Relaxed point defects in IrNi8Al8Si2 (R-3m)

Each is one defect in a periodic cell, named by the atoms that it adds and removes. Nearby atoms may have rearranged, and its site needn't be the most stable one. Unless it was free, the lattice is the bulk crystal's, which may come from another functional.

One interstitial He atom (Al32HeIr4Ni32Si8), relaxed in PBEsol with the lattice free:
77
Lattice="-4.0556 -7.0245 0 0 14.0489 0 0 23.4149 -16.3227" pbc="T T T"
Si -2.07 22.22 -15.584
Si 0 25.805 -15.584
Si -1.986 29.244 -15.584
Si 0 32.781 -15.58
Ni -2.038 24.591 -14.816
Ni 0 28.098 -14.817
Ni -2.018 31.616 -14.816
Ni 0 35.111 -14.816
Al -2.024 19.9 -14.006
Al 0 23.415 -13.958
Al -2.032 26.925 -14.006
Al 0 30.444 -14.006
Ni -2.029 22.244 -13.306
Ni 0 25.757 -13.306
Ni -2.027 29.268 -13.306
Ni 0 32.781 -13.296
Al -2.027 17.561 -12.32
Al 0 21.073 -12.32
Al -2.028 24.586 -12.32
Al 0 28.098 -12.319
Ni -2.027 19.902 -11.542
Ni 0 23.415 -11.516
Ni -2.029 26.926 -11.542
Ni 0 30.441 -11.542
Al -2.026 15.219 -10.755
Al 0 18.732 -10.753
Al -2.03 22.243 -10.755
Al 0 25.758 -10.755
Ni -2.029 17.561 -9.823
Ni 0 21.075 -9.823
Ni -2.027 24.585 -9.823
Ni 0 28.098 -9.824
Al -2.028 12.878 -9.082
Al 0 16.391 -9.082
Al -2.027 19.902 -9.082
Al 0 23.415 -9.072
Ir -2.028 8.195 -8.161
Ir 0 11.707 -8.161
Ir -2.028 15.22 -8.161
Ir 0 18.732 -8.161
Al 0 14.049 -7.251
Al -2.028 10.537 -7.241
Al -2.027 17.561 -7.241
Al 0 21.073 -7.241
Ni -2.029 5.854 -6.5
Ni 0 9.366 -6.499
Ni -2.027 12.879 -6.5
Ni 0 16.389 -6.5
Al -2.026 8.196 -5.568
Al 0 11.705 -5.568
Al -2.03 15.221 -5.568
Al 0 18.732 -5.57
Ni -2.027 3.513 -4.781
Ni 0 7.023 -4.781
Ni -2.029 10.537 -4.781
Ni 0 14.049 -4.807
Al -2.027 5.853 -4.003
Al 0 9.366 -4.003
Al -2.028 12.878 -4.003
Al 0 16.391 -4.003
Ni -2.029 1.171 -3.017
Ni 0 4.683 -3.026
Ni -2.027 8.196 -3.017
Ni 0 11.706 -3.017
Al 0 14.049 -2.365
Al -2.024 3.514 -2.317
Al 0 7.02 -2.317
Al -2.032 10.539 -2.317
Ni -2.038 -1.176 -1.507
Ni 0 2.353 -1.507
Ni -2.018 5.848 -1.507
Ni 0 9.366 -1.506
Si -2.07 1.195 -0.739
Si 0 4.683 -0.742
Si -1.986 8.22 -0.739
Si 0 11.659 -0.739
He 0 0 0
